Relaxed structures: P6/mmm NbAu2(10-10) on P-3m1 SrMg2N2(0001)

6 cells of NbAu2(10-10) on 7 of SrMg2N2(0001), with [1-219] along [5-4-10]; the film is strained by +2.5% and +0.7% in the plane and −1.1% along its normal. The learned potential PET-MAD placed the film on the substrate, for up to three pairs of terminations. DFT then relaxed up to 6 Å on each side of the interface, with the rest of the substrate held and the rest of the film rigid, and the same atoms of each slab alone.

The interface (36 Au, 42 Mg, 42 N, 18 Nb and 21 Sr atoms), relaxed in r2SCAN+rVV10:
159
Lattice="-1.8013 9.36 0 -7.2053 -6.24 0 0 0 43.2" pbc="T T F"
Mg -7.206 -2.079 6.606
Mg -3.603 -2.079 6.606
Mg -5.405 1.041 6.606
Mg -1.802 1.041 6.606
Mg -7.206 4.161 6.606
Mg -3.603 4.161 6.606
Mg -1.802 7.281 6.606
N -7.206 -4.161 7.19
N -5.404 -1.041 7.19
N -1.802 -1.041 7.19
N -7.206 2.079 7.19
N -3.603 2.079 7.19
N -5.404 5.199 7.19
N -1.802 5.199 7.19
Sr -5.395 -3.114 8.959
Sr -7.196 0.006 8.959
Sr -3.594 0.006 8.959
Sr -8.998 3.126 8.959
Sr -5.395 3.126 8.959
Sr -1.792 3.126 8.959
Sr -3.594 6.246 8.959
N -7.203 -2.08 10.75
N -3.601 -2.08 10.75
N -5.402 1.04 10.75
N -1.799 1.04 10.75
N -7.203 4.16 10.75
N -3.601 4.16 10.75
N -1.799 7.28 10.75
Mg -7.205 -4.16 11.3
Mg -5.404 -1.04 11.3
Mg -1.801 -1.04 11.3
Mg -7.205 2.08 11.3
Mg -3.603 2.08 11.3
Mg -5.404 5.2 11.3
Mg -1.801 5.2 11.3
Mg -7.205 -2.08 12.954
Mg -3.603 -2.08 12.954
Mg -5.404 1.04 12.954
Mg -1.801 1.04 12.954
Mg -7.205 4.16 12.954
Mg -3.603 4.16 12.954
Mg -1.801 7.28 12.954
N -7.205 -4.16 13.515
N -5.404 -1.04 13.515
N -1.801 -1.04 13.515
N -7.205 2.08 13.515
N -3.603 2.08 13.515
N -5.404 5.2 13.515
N -1.801 5.2 13.515
Sr -5.404 -3.12 15.294
Sr -7.205 0 15.294
Sr -3.603 0 15.294
Sr 0 0 15.294
Sr -5.404 3.12 15.294
Sr -1.801 3.12 15.294
Sr -3.603 6.24 15.294
N -7.205 -2.08 17.073
N -3.603 -2.08 17.073
N -5.404 1.04 17.073
N -1.801 1.04 17.073
N -7.205 4.16 17.073
N -3.603 4.16 17.073
N -1.801 7.28 17.073
Mg -7.205 -4.16 17.634
Mg -5.404 -1.04 17.634
Mg -1.801 -1.04 17.634
Mg -7.205 2.08 17.634
Mg -3.603 2.08 17.634
Mg -5.404 5.2 17.634
Mg -1.801 5.2 17.634
Mg -7.175 4.144 19.245
Mg -1.787 7.305 19.239
Mg -7.294 -2.129 19.317
Mg -3.602 -2.024 19.269
Mg -5.388 0.98 19.346
Mg -1.839 1.094 19.378
Mg -3.529 4.101 19.364
N -1.797 -0.993 19.835
N -7.215 2.077 19.841
N -5.439 5.227 19.837
N -1.804 5.253 19.778
N -7.15 -4.17 19.885
N -5.425 -1.11 19.918
N -3.637 2.037 19.893
Sr -3.538 6.262 21.394
Sr -5.375 -3.15 21.467
Sr -8.928 3.115 21.503
Sr -7.318 -0.118 21.575
Sr -5.325 3.009 21.553
Sr -3.597 -0.098 21.967
Sr -1.935 2.965 22.573
N -3.738 4.406 22.911
N -1.947 7.461 23.033
N -5.528 0.86 23.081
Mg -7.269 1.728 23.86
N -7.21 3.836 23.979
Mg -5.313 4.865 24.016
N -7.642 -1.914 24.145
Mg -2.475 5.738 24.12
N -4.478 -2.573 24.253
Mg -5.786 -0.805 24.449
N -2.427 0.893 24.489
Mg -6.378 -3.674 24.577
Mg -0.794 -0.669 24.615
Mg -4.455 1.861 24.59
Nb -6.84 3.573 26.026
Nb -0.932 4.515 26.073
Nb -4.055 -2.918 26.152
Nb -1.979 1.935 26.223
Nb -3.114 -0.382 26.285
Au -3.898 4.141 26.328
Nb -7.419 0.986 26.552
Au -3.029 6.728 26.607
Au -0.315 -0.11 27.339
Au -4.792 1.699 27.326
Au -6.584 -3.713 27.371
Au -5.666 -1.01 27.399
Au -5.963 4.887 28.624
Au -3.296 -1.879 28.707
Au -1.785 3.392 28.666
Au -8.108 -0.3 28.764
Au -2.554 0.77 28.759
Au -7.046 2.382 28.8
Nb -7.042 -4.939 30
Nb -6.14 -2.367 29.985
Nb -5.243 0.246 29.994
Nb -4.341 2.844 30.029
Nb -3.447 5.423 30.006
Nb -2.547 8.046 30.028
Au -3.44 -1.844 31.399
Au -7.944 -0.284 31.399
Au -2.54 0.756 31.399
Au -7.043 2.316 31.399
Au -1.639 3.356 31.399
Au -6.142 4.916 31.399
Au -6.593 -3.665 32.631
Au -5.692 -1.065 32.631
Au -0.288 -0.025 32.631
Au -4.792 1.535 32.631
Au -3.891 4.135 32.631
Au -2.99 6.735 32.631
Nb -3.886 -3.145 34.027
Nb -2.985 -0.545 34.027
Nb -7.489 1.015 34.027
Nb -2.085 2.055 34.027
Nb -6.588 3.615 34.027
Nb -1.184 4.655 34.027
Au -6.591 -3.665 35.297
Au -5.69 -1.065 35.297
Au -0.286 -0.025 35.297
Au -4.79 1.535 35.297
Au -3.889 4.135 35.297
Au -2.988 6.735 35.297
Au -3.434 -1.826 36.6
Au -7.938 -0.266 36.6
Au -2.534 0.774 36.6
Au -7.037 2.334 36.6
Au -1.633 3.374 36.6
Au -6.136 4.934 36.6

The strained slab of P6/mmm NbAu2(10-10) alone (36 Au and 18 Nb atoms), relaxed in r2SCAN+rVV10:
54
Lattice="-1.8013 9.36 0 -7.2053 -6.24 0 0 0 24" pbc="T T F"
Nb -3.933 -3.182 6.84
Nb -3.032 -0.582 6.84
Nb -7.535 0.978 6.84
Nb -2.131 2.018 6.84
Nb -6.635 3.578 6.84
Nb -1.231 4.618 6.84
Au -6.635 -3.702 7.683
Au -5.734 -1.102 7.683
Au -0.33 -0.062 7.683
Au -4.833 1.498 7.683
Au -3.933 4.098 7.683
Au -3.032 6.698 7.683
Au -3.482 -1.881 9.259
Au -7.985 -0.321 9.259
Au -2.581 0.719 9.259
Au -7.084 2.279 9.259
Au -1.68 3.319 9.259
Au -6.184 4.879 9.259
Nb -7.084 -5 10.495
Nb -6.183 -2.4 10.495
Nb -5.282 0.2 10.495
Nb -4.381 2.8 10.495
Nb -3.481 5.4 10.495
Nb -2.58 8 10.495
Au -3.48 -1.879 11.917
Au -7.983 -0.319 11.917
Au -2.579 0.721 11.917
Au -7.083 2.281 11.917
Au -1.679 3.321 11.917
Au -6.182 4.881 11.917
Au -6.633 -3.7 13.149
Au -5.732 -1.1 13.149
Au -0.328 -0.06 13.149
Au -4.832 1.5 13.149
Au -3.931 4.1 13.149
Au -3.03 6.7 13.149
Nb -3.926 -3.18 14.545
Nb -3.025 -0.58 14.545
Nb -7.528 0.98 14.545
Nb -2.124 2.02 14.545
Nb -6.628 3.58 14.545
Nb -1.224 4.62 14.545
Au -6.631 -3.7 15.814
Au -5.73 -1.1 15.814
Au -0.326 -0.06 15.814
Au -4.829 1.499 15.814
Au -3.929 4.1 15.814
Au -3.028 6.7 15.814
Au -3.474 -1.861 17.118
Au -7.978 -0.301 17.118
Au -2.574 0.739 17.118
Au -7.077 2.298 17.118
Au -1.673 3.339 17.118
Au -6.176 4.899 17.118

The interface (36 Au, 42 Mg, 42 N, 18 Nb and 21 Sr atoms), relaxed in r2SCAN+rVV10:
159
Lattice="-1.8013 9.36 0 -7.2053 -6.24 0 0 0 43.2" pbc="T T F"
Mg -7.206 -2.079 6.558
Mg -3.603 -2.079 6.558
Mg -5.405 1.041 6.558
Mg -1.802 1.041 6.558
Mg -7.206 4.161 6.558
Mg -3.603 4.161 6.558
Mg -1.802 7.281 6.558
N -7.206 -4.161 7.142
N -5.404 -1.041 7.142
N -1.802 -1.041 7.142
N -7.206 2.079 7.142
N -3.603 2.079 7.142
N -5.404 5.199 7.142
N -1.802 5.199 7.142
Sr -5.395 -3.114 8.912
Sr -7.196 0.006 8.912
Sr -3.594 0.006 8.912
Sr -8.998 3.126 8.912
Sr -5.395 3.126 8.912
Sr -1.792 3.126 8.912
Sr -3.594 6.246 8.912
N -7.203 -2.08 10.702
N -3.601 -2.08 10.702
N -5.402 1.04 10.702
N -1.799 1.04 10.702
N -7.203 4.16 10.702
N -3.601 4.16 10.702
N -1.799 7.28 10.702
Mg -7.205 -4.16 11.252
Mg -5.404 -1.04 11.252
Mg -1.801 -1.04 11.252
Mg -7.205 2.08 11.252
Mg -3.603 2.08 11.252
Mg -5.404 5.2 11.252
Mg -1.801 5.2 11.252
Mg -7.205 -2.08 12.906
Mg -3.603 -2.08 12.906
Mg -5.404 1.04 12.906
Mg -1.801 1.04 12.906
Mg -7.205 4.16 12.906
Mg -3.603 4.16 12.906
Mg -1.801 7.28 12.906
N -7.205 -4.16 13.467
N -5.404 -1.04 13.467
N -1.801 -1.04 13.467
N -7.205 2.08 13.467
N -3.603 2.08 13.467
N -5.404 5.2 13.467
N -1.801 5.2 13.467
Sr -5.404 -3.12 15.246
Sr -7.205 0 15.246
Sr -3.603 0 15.246
Sr 0 0 15.246
Sr -5.404 3.12 15.246
Sr -1.801 3.12 15.246
Sr -3.603 6.24 15.246
N -7.205 -2.08 17.025
N -3.603 -2.08 17.025
N -5.404 1.04 17.025
N -1.801 1.04 17.025
N -7.205 4.16 17.025
N -3.603 4.16 17.025
N -1.801 7.28 17.025
Mg -7.205 -4.16 17.586
Mg -5.404 -1.04 17.586
Mg -1.801 -1.04 17.586
Mg -7.205 2.08 17.586
Mg -3.603 2.08 17.586
Mg -5.404 5.2 17.586
Mg -1.801 5.2 17.586
Mg -3.587 -2.083 19.246
Mg -5.385 1.031 19.231
Mg -7.194 4.167 19.231
Mg -1.828 7.267 19.245
Mg -7.237 -2.101 19.255
Mg -1.811 1.074 19.26
Mg -3.581 4.153 19.274
N -7.197 -4.149 19.814
N -5.397 -1.051 19.811
N -1.814 -1.03 19.805
N -7.213 2.068 19.762
N -3.597 2.067 19.822
N -5.405 5.209 19.804
N -1.806 5.192 19.831
Sr -7.175 0.025 21.481
Sr -8.987 3.118 21.472
Sr -5.422 3.081 21.515
Sr -5.422 -3.121 21.552
Sr -3.591 -0.007 21.616
Sr -3.582 6.192 21.672
Sr -1.839 3.152 21.857
N -5.431 0.949 23.141
N -7.259 4.155 23.071
N -1.737 7.377 23.065
N -3.847 4.048 23.197
N -7.18 -2.111 23.54
N -3.545 -2.124 23.59
N -1.823 1.031 23.568
Mg -7.19 2.138 23.881
Mg -7.059 -4.348 24.036
Mg -1.543 -1.05 24.016
Mg -5.652 5.073 23.986
Mg -5.381 -0.969 24.122
Mg -3.866 1.926 24.143
Mg -1.309 5.732 24.168
Au -3.339 4.483 25.202
Au -7.504 -2.454 25.838
Au -3.232 -2.123 25.78
Au -1.737 1.034 25.88
Au -6.916 0.369 26.15
Au -5.99 3.084 26.172
Nb -8.73 2.197 27.313
Nb -6.199 -4.65 27.393
Nb -4.343 0.628 27.386
Nb -2.416 5.854 27.388
Nb -5.343 -1.883 27.47
Nb -3.415 3.106 27.469
Au -5.27 5.235 28.31
Au -2.524 -1.548 28.366
Au -1.625 1.064 28.547
Au -0.76 3.703 28.566
Au -7.044 0.061 28.808
Au -6.108 2.642 28.797
Au -5.643 -3.329 29.925
Au -3.043 4.531 29.926
Au -2.173 7.145 29.948
Au -4.671 -0.751 29.953
Au -3.802 1.857 29.985
Au -8.418 3.47 29.958
Nb -7.476 -1.236 31.287
Nb -2.071 -0.196 31.287
Nb -6.575 1.364 31.287
Nb -1.171 2.404 31.287
Nb -5.674 3.964 31.287
Nb -4.774 6.564 31.287
Au -5.678 -3.32 32.625
Au -4.777 -0.72 32.625
Au -3.876 1.88 32.625
Au -8.38 3.44 32.625
Au -2.975 4.48 32.625
Au -2.075 7.08 32.625
Au -2.523 -1.49 33.88
Au -7.026 0.07 33.88
Au -1.622 1.11 33.88
Au -6.126 2.67 33.88
Au -0.722 3.71 33.88
Au -5.225 5.27 33.88
Nb -6.134 -4.62 35.247
Nb -5.234 -2.02 35.247
Nb -4.333 0.58 35.247
Nb -3.432 3.18 35.247
Nb -2.532 5.78 35.247
Nb -1.631 8.38 35.247
Au -2.53 -1.503 36.574
Au -7.034 0.057 36.574
Au -1.63 1.097 36.574
Au -6.133 2.657 36.574
Au -0.729 3.697 36.574
Au -5.233 5.257 36.574

The strained slab of P6/mmm NbAu2(10-10) alone (36 Au and 18 Nb atoms), relaxed in r2SCAN+rVV10:
54
Lattice="-1.8013 9.36 0 -7.2053 -6.24 0 0 0 24" pbc="T T F"
Au -2.521 -1.609 6.694
Au -7.041 -0.043 6.694
Au -1.643 0.999 6.694
Au -6.134 2.555 6.694
Au -0.722 3.592 6.693
Au -5.233 5.155 6.694
Nb -6.136 -4.717 8.057
Nb -5.237 -2.117 8.057
Nb -4.335 0.483 8.057
Nb -3.436 3.078 8.056
Nb -2.534 5.685 8.057
Nb -1.633 8.281 8.057
Au -2.535 -1.595 9.38
Au -7.037 -0.036 9.38
Au -1.632 1.004 9.38
Au -6.136 2.564 9.38
Au -0.734 3.605 9.38
Au -5.237 5.165 9.38
Au -5.688 -3.418 10.663
Au -4.787 -0.818 10.664
Au -3.885 1.782 10.663
Au -8.388 3.342 10.664
Au -2.986 4.382 10.663
Au -2.085 6.982 10.663
Nb -7.488 -1.337 12.003
Nb -2.084 -0.297 12.003
Nb -6.587 1.263 12.003
Nb -1.183 2.303 12.003
Nb -5.686 3.863 12.003
Nb -4.786 6.463 12.003
Au -5.689 -3.421 13.341
Au -4.789 -0.821 13.341
Au -3.888 1.779 13.341
Au -8.392 3.339 13.341
Au -2.988 4.379 13.341
Au -2.087 6.979 13.341
Au -2.535 -1.591 14.596
Au -7.038 -0.03 14.596
Au -1.634 1.01 14.596
Au -6.138 2.57 14.596
Au -0.734 3.61 14.596
Au -5.237 5.17 14.596
Nb -6.146 -4.72 15.963
Nb -5.246 -2.12 15.963
Nb -4.345 0.48 15.963
Nb -3.444 3.08 15.963
Nb -2.544 5.68 15.963
Nb -1.643 8.28 15.963
Au -2.543 -1.604 17.29
Au -7.046 -0.044 17.29
Au -1.642 0.996 17.29
Au -6.145 2.556 17.29
Au -0.741 3.596 17.29
Au -5.245 5.156 17.29

The interface (36 Au, 42 Mg, 42 N, 18 Nb and 21 Sr atoms), relaxed in r2SCAN+rVV10:
159
Lattice="-1.8013 9.36 0 -7.2053 -6.24 0 0 0 43.2" pbc="T T F"
Mg -7.206 -2.079 6.856
Mg -3.603 -2.079 6.856
Mg -5.405 1.041 6.856
Mg -1.802 1.041 6.856
Mg -7.206 4.161 6.856
Mg -3.603 4.161 6.856
Mg -1.802 7.281 6.856
N -7.206 -4.161 7.441
N -5.404 -1.041 7.441
N -1.802 -1.041 7.441
N -7.206 2.079 7.441
N -3.603 2.079 7.441
N -5.404 5.199 7.441
N -1.802 5.199 7.441
Sr -5.395 -3.114 9.21
Sr -7.196 0.006 9.21
Sr -3.594 0.006 9.21
Sr -8.998 3.126 9.21
Sr -5.395 3.126 9.21
Sr -1.792 3.126 9.21
Sr -3.594 6.246 9.21
N -7.203 -2.08 11.001
N -3.601 -2.08 11.001
N -5.402 1.04 11.001
N -1.799 1.04 11.001
N -7.203 4.16 11.001
N -3.601 4.16 11.001
N -1.799 7.28 11.001
Mg -7.205 -4.16 11.55
Mg -5.404 -1.04 11.55
Mg -1.801 -1.04 11.55
Mg -7.205 2.08 11.55
Mg -3.603 2.08 11.55
Mg -5.404 5.2 11.55
Mg -1.801 5.2 11.55
Mg -7.205 -2.08 13.205
Mg -3.603 -2.08 13.205
Mg -5.404 1.04 13.205
Mg -1.801 1.04 13.205
Mg -7.205 4.16 13.205
Mg -3.603 4.16 13.205
Mg -1.801 7.28 13.205
N -7.205 -4.16 13.766
N -5.404 -1.04 13.766
N -1.801 -1.04 13.766
N -7.205 2.08 13.766
N -3.603 2.08 13.766
N -5.404 5.2 13.766
N -1.801 5.2 13.766
Sr -5.404 -3.12 15.544
Sr -7.205 0 15.544
Sr -3.603 0 15.544
Sr 0 0 15.544
Sr -5.404 3.12 15.544
Sr -1.801 3.12 15.544
Sr -3.603 6.24 15.544
N -7.205 -2.08 17.323
N -3.603 -2.08 17.323
N -5.404 1.04 17.323
N -1.801 1.04 17.323
N -7.205 4.16 17.323
N -3.603 4.16 17.323
N -1.801 7.28 17.323
Mg -7.205 -4.16 17.884
Mg -5.404 -1.04 17.884
Mg -1.801 -1.04 17.884
Mg -7.205 2.08 17.884
Mg -3.603 2.08 17.884
Mg -5.404 5.2 17.884
Mg -1.801 5.2 17.884
Mg -7.216 -2.068 19.538
Mg -3.582 -2.08 19.544
Mg -5.415 1.054 19.538
Mg -1.787 1.052 19.534
Mg -7.197 4.141 19.544
Mg -3.609 4.154 19.543
Mg -1.805 7.276 19.548
N -7.21 -4.156 20.098
N -5.408 -1.024 20.095
N -1.795 -1.028 20.097
N -7.205 2.072 20.128
N -3.599 2.089 20.114
N -5.399 5.188 20.093
N -1.797 5.198 20.122
Sr -5.387 -3.129 21.764
Sr -3.598 0.038 21.797
Sr -7.203 0.025 21.919
Sr -9.002 3.105 21.881
Sr -1.81 3.138 21.915
Sr -3.592 6.19 21.903
Sr -5.398 3.119 21.969
N -3.63 -2.093 23.325
N -7.203 4.155 23.514
N -7.13 -2.08 23.645
N -1.817 1.068 23.582
N -3.573 4.232 23.744
N -1.812 7.303 23.671
N -5.408 1.038 23.752
Mg -5.245 -1.121 24.134
Mg -2.006 -1.11 24.107
Mg -7.105 -4.14 24.177
Mg -5.58 5.33 24.273
Mg -7.267 2.155 24.396
Mg -1.634 5.225 24.391
Mg -3.587 2.139 24.452
Au -1.457 0.768 25.857
Au -6.594 -2.236 26.119
Au -5.567 0.534 26.114
Au -3.676 5.095 26.098
Au -2.405 7.495 26.105
Au -6.092 -4.968 26.619
Au -5.411 3.21 26.591
Au -4.169 -3.146 27.346
Au -3.329 -0.473 27.373
Au -2.63 2.618 27.384
Au -1.319 5.244 27.509
Au -7.516 1.821 27.646
Nb -0.777 0.214 28.583
Nb -7 -3.347 28.716
Nb -5.925 -0.906 28.669
Nb -3.337 6.934 28.693
Nb -4.97 1.584 28.804
Nb -4.19 4.443 28.829
Au -6.945 3.76 29.849
Au -4.253 -3.003 30.061
Au -3.305 -0.395 30.093
Au -2.406 2.21 30.067
Au -1.535 4.804 30.136
Au -7.836 1.151 30.168
Au -7.373 -4.793 31.345
Au -6.472 -2.193 31.345
Au -5.571 0.407 31.345
Au -4.67 3.007 31.345
Au -3.77 5.607 31.345
Au -2.869 8.207 31.345
Nb -3.777 -1.678 32.713
Nb -8.28 -0.118 32.713
Nb -2.876 0.922 32.713
Nb -7.38 2.482 32.713
Nb -1.976 3.522 32.713
Nb -6.479 5.082 32.713
Au -7.38 -4.799 33.985
Au -6.479 -2.199 33.985
Au -5.578 0.401 33.985
Au -4.678 3.001 33.985
Au -3.777 5.601 33.985
Au -2.876 8.201 33.985
Au -4.23 -2.981 35.633
Au -3.329 -0.381 35.633
Au -7.832 1.179 35.633
Au -2.428 2.219 35.633
Au -6.932 3.779 35.633
Au -1.528 4.819 35.633
Nb -6.932 -3.5 36.372
Nb -6.032 -0.9 36.372
Nb -0.628 0.14 36.372
Nb -5.131 1.7 36.372
Nb -4.23 4.3 36.372
Nb -3.33 6.9 36.372

The strained slab of P6/mmm NbAu2(10-10) alone (36 Au and 18 Nb atoms), relaxed in r2SCAN+rVV10:
54
Lattice="-1.8013 9.36 0 -7.2053 -6.24 0 0 0 24" pbc="T T F"
Au -4.959 2.811 6.942
Au -3.13 7.973 6.932
Au -6.223 -2.586 6.961
Au -5.822 0.178 6.951
Au -0.458 1.248 6.959
Au -3.522 5.218 6.967
Au -3.739 -2.595 8.082
Au -3.285 0.159 8.069
Au -7.797 1.72 8.051
Au -2.424 2.784 8.087
Au -6.923 4.34 8.091
Au -1.034 5.208 8.075
Nb -7.032 -3.404 9.448
Nb -5.192 1.776 9.445
Nb -3.072 6.887 9.443
Nb -5.778 -0.95 9.453
Nb -0.682 0.192 9.462
Nb -4.33 4.374 9.457
Au -4.199 -2.945 10.782
Au -3.272 -0.349 10.781
Au -7.774 1.212 10.774
Au -2.416 2.264 10.781
Au -6.919 3.822 10.784
Au -1.498 4.86 10.777
Au -7.353 -4.77 12.052
Au -6.452 -2.17 12.052
Au -5.551 0.43 12.052
Au -4.651 3.03 12.052
Au -3.75 5.63 12.052
Au -2.849 8.23 12.052
Nb -3.757 -1.656 13.42
Nb -8.26 -0.096 13.42
Nb -2.856 0.944 13.42
Nb -7.36 2.504 13.42
Nb -1.956 3.544 13.42
Nb -6.459 5.104 13.42
Au -7.36 -4.776 14.692
Au -6.459 -2.176 14.692
Au -5.558 0.424 14.692
Au -4.658 3.024 14.692
Au -3.757 5.624 14.692
Au -2.856 8.224 14.692
Au -4.21 -2.959 16.34
Au -3.309 -0.359 16.34
Au -7.813 1.201 16.34
Au -2.409 2.241 16.34
Au -6.912 3.801 16.34
Au -1.508 4.841 16.34
Nb -6.913 -3.478 17.079
Nb -6.012 -0.878 17.079
Nb -0.608 0.162 17.079
Nb -5.111 1.722 17.079
Nb -4.211 4.322 17.079
Nb -3.31 6.922 17.079
